Relaxed structures: Ga2GeO5

In Ga2GeO5, a fraction x of the Ga atoms was replaced by Al. Every composition used one cell of 32 atoms with 8 of these sites, and the atoms and the lattice relaxed.

AlGa7Ge4O20 (P2), relaxed in PBEsol (VASP):
{"group": "P2", "cell": {"a": 8.106, "b": 5.84, "c": 8.285, "beta": 90.33}, "sites": [["Al", "1a", 0, 0.2451, 0], ["Ga", "1a", 0, 0.7574, 0], ["Ga", "1d", 0.5, 0.2567, 0.5], ["Ga", "1d", 0.5, 0.745, 0.5], ["Ga", "2e", 0.1301, 0, 0.6423], ["Ga", "2e", 0.3677, 0.4989, 0.1389], ["Ge", "2e", 0.243, 0.0017, 0.247], ["Ge", "2e", 0.2522, 0.4978, 0.7495], ["O", "2e", 0.0692, 0.4928, 0.866], ["O", "2e", 0.0693, 0.009, 0.865], ["O", "2e", 0.1001, 0.9962, 0.4027], ["O", "2e", 0.2214, 0.2463, 0.1233], ["O", "2e", 0.2281, 0.757, 0.1231], ["O", "2e", 0.2705, 0.2558, 0.6245], ["O", "2e", 0.2705, 0.7442, 0.6286], ["O", "2e", 0.4008, 0.496, 0.9018], ["O", "2e", 0.4242, 0.5008, 0.363], ["O", "2e", 0.4309, 0.0014, 0.3597]]}

Al5Ga3Ge4O20 (P1), relaxed in PBEsol (VASP):
32
Lattice="8.0066 -0.003 -0.0024 -0.0031 8.1492 0.0012 -0.0017 0.0008 5.7666" pbc="T T T"
Ge 6.03 2.003 0.008
O 7.183 3.306 0.019
Al 6.962 5.201 -0.001
O 0.551 1.1 0.054
O 7.4 7 0.057
O 5.861 5.093 1.447
Al 7.982 8.127 1.418
O 6.165 1.003 1.452
O 2.161 3.116 1.481
Ga 4.018 4.077 1.49
O 1.826 7.107 1.452
O 3.227 0.779 2.803
O 0.537 1.117 2.843
Al 5.033 1.122 2.882
Ge 2.041 2.047 2.867
O 4.596 2.924 2.935
O 3.462 5.234 2.937
Ge 5.946 6.083 2.894
Al 2.978 7.031 2.875
O 7.457 7.014 2.852
O 4.784 7.376 2.896
O 6.136 1.01 4.33
O 2.229 3.055 4.295
Al 4.011 4.067 4.291
O 5.829 5.084 4.337
O 1.886 7.168 4.326
Ga 7.986 8.13 4.366
O 4.529 2.943 5.734
O 0.755 4.904 5.673
O 3.458 5.187 5.725
Ga 1.041 2.946 5.754
Ge 1.972 6.144 5.752

Al3GaGe2O10 (Pnn2), relaxed in PBEsol (VASP):
{"group": "Pnn2", "cell": {"a": 7.974, "b": 8.115, "c": 5.752}, "sites": [["Al", "2a", 0, 0, 0.2449], ["Al", "4c", 0.1284, 0.363, 0.9992], ["Ga", "2a", 0, 0, 0.7578], ["Ge", "4c", 0.2456, 0.7537, 0.9996], ["O", "4c", 0.0662, 0.1387, 0.4937], ["O", "4c", 0.0712, 0.1413, 0.0093], ["O", "4c", 0.0979, 0.5961, 0.9945], ["O", "4c", 0.2288, 0.8754, 0.2514], ["O", "4c", 0.2343, 0.8782, 0.7508]]}

Al2GeO5 (Pnnm), relaxed in PBEsol (VASP):
{"group": "Pnnm", "cell": {"a": 7.941, "b": 8.064, "c": 5.688}, "sites": [["Al", "4e", 0, 0, 0.2434], ["Al", "4g", 0.1293, 0.3621, 0], ["Ge", "4g", 0.2452, 0.7538, 0], ["O", "4g", 0.0671, 0.1362, 0.5], ["O", "4g", 0.0711, 0.1392, 0], ["O", "4g", 0.0971, 0.5962, 0], ["O", "8h", 0.2272, 0.8785, 0.2514]]}
